Crystal record: LiIrS2 (P63/mmc)

This crystal was built from CsIrS2 (P63/mmc; itself a constructed crystal) by replacing Cs by Li.

VASP relaxed the cell in r2SCAN, with PBE PAW potentials (Li_sv, S, Ir), a 520 eV cutoff, Gaussian smearing of 0.02 eV. That geometry also served for the hybrid HSE06 (Quantum ESPRESSO). A copy was also relaxed with PBEsol (Quantum ESPRESSO).

Computing times, on virtual CPUs of a shared Intel Xeon server
Method | k-points | One run
r2SCAN (VASP) | 10×10×2 | not given
PBEsol (Quantum ESPRESSO) | 10×10×2 | 2.5 min on 2 CPUs
v2-sregTM (VASP) | 10×10×2 | not given
TPSS (VASP) | 10×10×2 | not given
HSE06 (Quantum ESPRESSO) | 5×5×1 | 12 min on 4 CPUs
DD-r2SCANH (VASP) | 5×5×1 | not given
One run is the wall time to compute the 8-atom cell from scratch, at fixed geometry with those k-points, plus any analysis of its bands, orbitals and charges, which differs between methods. One run of DD-r2SCANH (VASP) leaves out the run for its permittivity.

A machine-learned potential finds that this structure, once disturbed, distorts and gains at least 77 meV per atom. The HSE06 k-mesh misses a band edge, which was reached by a step of 0.11 eV along the r2SCAN bands. Spin-orbit coupling is left out of the properties listed below, though the crystal holds Ir. The formation energy's elemental references include the S8 molecule.

Property | Method and value
Band gap (eV) | r2SCAN gives 1.14, HSE06 gives 1.96, PBEsol gives 0.73
Formation energy (eV/atom) | r2SCAN gives −0.784, PBEsol gives −0.691
Volume per atom (Å³) | r2SCAN gives 16.86, PBEsol gives 16.51
Harmonic-mean electron mass (m_e) | r2SCAN gives 0.449, PBEsol gives 0.411
Harmonic-mean hole mass (m_e) | r2SCAN gives 1.17, PBEsol gives 1.14
Highest TO phonon at Γ (cm⁻¹) | PBEsol gives 351

In r2SCAN the gap is indirect; the valence edge is mainly Ir d and S p; the conduction edge is mainly Ir d.

At 0 K, PBEsol finds it unstable, with imaginary vibration at the zone centre (down to 57i cm⁻¹).

The crystal is hexagonal (P63/mmc). Its primitive cell in fractional coordinates:
a, b, c = 3.594, 3.594, 12.056 Å; α, β, γ = 90°, 90°, 120°
S 0.3333 0.6667 0.5996
S 0.6667 0.3333 0.4004
S 0.6667 0.3333 0.0996
S 0.3333 0.6667 0.9004
Li 0.3333 0.6667 0.25
Li 0.6667 0.3333 0.75
Ir 0 0 0
Ir 0 0 0.5